Relaxed point defects in Na4Ni5O10 (P-1)

Each is one defect in a periodic cell, named by the atoms that it adds and removes. Nearby atoms may have rearranged, and its site needn't be the most stable one. Unless it was free, the lattice is the bulk crystal's, which may come from another functional.

One Na vacancy (Na23Ni30O60, net moment 1 μB), relaxed in r2SCAN+U:
113
Lattice="-6.8628 6.024 -0.0126 -8.4982 -6.0078 0.0187 -20.2566 -11.2942 12.5587" pbc="T T T"
Ni -15.355 0.015 0.011
Ni -5.114 0.013 0.008
O -3.27 -0.872 0.469
O -13.517 -0.849 0.478
O -8.397 -0.842 0.475
O -7.546 -4.435 0.863
O -9.274 1.578 0.887
O -4.157 1.562 0.892
Na -11.923 -2.301 1.247
Na -6.778 -2.307 1.187
Na -8.492 3.707 1.202
Ni -11.026 -5.334 1.301
Ni -12.78 0.715 1.257
Ni -7.653 0.693 1.285
O -9.402 -6.188 1.833
O -6.016 -0.166 1.815
O -11.156 -0.14 1.82
O -10.289 -3.77 2.029
O -12.026 2.27 1.994
O -15.407 -3.763 2.079
Na -12.699 -7.692 2.374
Na -9.398 -1.668 2.359
Ni -8.447 -4.602 2.517
Na -14.491 -1.605 2.494
Ni -10.204 1.4 2.519
Ni -13.577 -4.63 2.551
O -13.547 0.506 2.939
O -16.906 -5.567 3.018
O -11.76 -5.571 3.019
O -17.921 -3.012 3.309
O -12.856 -3.013 3.33
O -7.696 -2.954 3.26
Ni -12.778 2.088 3.698
Ni -16.145 -3.997 3.786
Ni -11.02 -3.965 3.751
Na -15.25 -6.914 3.932
Na -16.825 -0.804 4.062
Na -12.069 -0.792 4.063
O -19.436 -4.801 4.249
O -9.169 -4.769 4.213
O -14.308 -4.864 4.257
O -13.436 -8.418 4.466
O -10.119 -2.412 4.459
O -15.255 -2.505 4.613
Ni -16.944 -9.253 4.983
Ni -18.702 -3.257 4.997
Ni -13.572 -3.33 5.043
Na -17.867 -6.294 5.085
Na -12.696 -6.303 5.079
O -22.172 -4.079 5.328
O -11.942 -4.191 5.399
O -17.06 -4.132 5.462
O -16.226 -7.712 5.829
O -17.951 -1.734 5.813
O -21.353 -7.821 5.892
Ni -19.493 -8.659 6.296
Ni -14.385 -8.613 6.268
Ni -16.13 -2.702 6.293
O -17.63 -9.527 6.728
O -19.424 -3.504 6.721
O -14.26 -3.617 6.771
Na -22.93 -5.242 7.003
O -23.736 -7.289 7.146
O -18.561 -7.117 7.17
O -13.392 -7.104 7.172
Na -21.09 -11.019 7.509
Na -17.831 -5.015 7.481
Ni -18.659 -1.991 7.535
Ni -22.055 -8.067 7.588
Ni -16.921 -7.986 7.559
O -25.522 -8.925 7.988
O -20.411 -8.86 8.126
O -15.282 -8.824 8.073
O -26.357 -6.486 8.324
O -21.366 -6.476 8.308
O -16.192 -6.439 8.321
Na -18.54 -10.395 8.624
Na -20.445 -4.377 8.586
Na -23.731 -10.418 8.661
Ni -22.841 -13.309 8.822
Ni -24.573 -7.356 8.821
Ni -19.478 -7.297 8.813
O -27.889 -8.264 9.269
O -22.844 -8.301 9.291
O -17.684 -8.252 9.271
O -27.223 -11.691 9.568
O -22.071 -11.723 9.574
O -23.791 -5.707 9.562
Ni -25.419 -12.652 10.048
Ni -27.138 -6.653 10.03
Ni -22.06 -6.639 10.029
Na -22.873 -3.589 10.127
Na -26.252 -9.599 10.204
Na -21.134 -9.585 10.226
O -23.584 -13.512 10.534
O -25.296 -7.515 10.521
O -20.228 -7.473 10.52
O -26.205 -5.102 10.722
O -29.582 -11.068 10.756
O -24.469 -11.103 10.756
Ni -22.831 -11.961 11.286
Ni -27.966 -11.929 11.286
Ni -24.568 -5.941 11.269
Na -27.092 -14.954 11.367
Na -23.709 -8.952 11.403
Na -28.851 -8.939 11.368
O -31.441 -12.82 11.697
O -26.342 -12.823 11.683
O -28.07 -6.82 11.668
O -32.335 -10.399 12.062
O -27.215 -10.39 12.102
O -22.092 -10.419 12.093
Ni -30.496 -11.257 12.56
